Relaxed structures: Fm-3m GeTe(110) on Fd-3m La2Zr2O7(110)

3 cells of GeTe(110) on 1 of La2Zr2O7(110), with [1-1-2] along [1-10]; the film is strained by +4.7% and +4.7% in the plane and −2.4% along its normal. The learned potential PET-MAD placed the film on the substrate, for up to three pairs of terminations. DFT then relaxed up to 6 Å on each side of the interface, with the rest of the substrate held and the rest of the film rigid, and the same atoms of each slab alone.

The strained slab of Fm-3m GeTe(110) alone (33 Ge and 33 Te atoms), relaxed in r2SCAN+rVV10:
66
Lattice="7.6252 0 0 0 10.7837 0 0 0 34.56" pbc="T T F"
Te 2.08 2.732 6.994
Te 4.622 6.326 6.994
Te 7.163 9.92 6.994
Ge 4.273 1.183 7.174
Ge 6.815 4.778 7.174
Ge 1.731 8.373 7.175
Ge 0.588 1.106 8.796
Ge 3.129 4.701 8.796
Ge 5.671 8.295 8.796
Te 5.854 2.756 8.941
Te 0.77 6.35 8.941
Te 3.312 9.945 8.941
Te 2.058 2.744 11.18
Te 4.6 6.338 11.18
Te 7.142 9.933 11.18
Ge 4.269 1.196 11.258
Ge 6.811 4.791 11.258
Ge 1.728 8.385 11.258
Ge 0.713 1.006 13.177
Te 5.797 2.803 13.177
Ge 3.255 4.6 13.177
Te 0.713 6.397 13.177
Ge 5.797 8.195 13.177
Te 3.255 9.992 13.177
Ge 4.526 1.006 15.229
Te 1.984 2.803 15.229
Ge 7.068 4.6 15.229
Te 4.526 6.397 15.229
Ge 1.984 8.195 15.229
Te 7.068 9.992 15.229
Ge 0.713 1.006 17.281
Te 5.797 2.803 17.281
Ge 3.255 4.6 17.281
Te 0.713 6.397 17.281
Ge 5.797 8.195 17.281
Te 3.255 9.992 17.281
Ge 4.526 1.006 19.333
Te 1.984 2.803 19.333
Ge 7.068 4.6 19.333
Te 4.526 6.397 19.333
Ge 1.984 8.195 19.333
Te 7.068 9.992 19.333
Ge 0.713 1.006 21.386
Te 5.797 2.803 21.386
Ge 3.255 4.6 21.386
Te 0.713 6.397 21.386
Ge 5.797 8.195 21.386
Te 3.255 9.992 21.386
Ge 4.298 1.17 23.312
Ge 6.84 4.765 23.312
Ge 1.756 8.359 23.312
Te 2.082 2.732 23.401
Te 4.624 6.326 23.401
Te 7.166 9.921 23.401
Te 5.877 2.742 25.637
Te 0.793 6.337 25.637
Te 3.335 9.931 25.637
Ge 0.609 1.085 25.803
Ge 3.15 4.68 25.803
Ge 5.692 8.275 25.803
Ge 4.322 1.147 27.415
Ge 6.864 4.742 27.415
Ge 1.78 8.337 27.415
Te 2.097 2.722 27.616
Te 4.639 6.316 27.616
Te 7.181 9.911 27.616
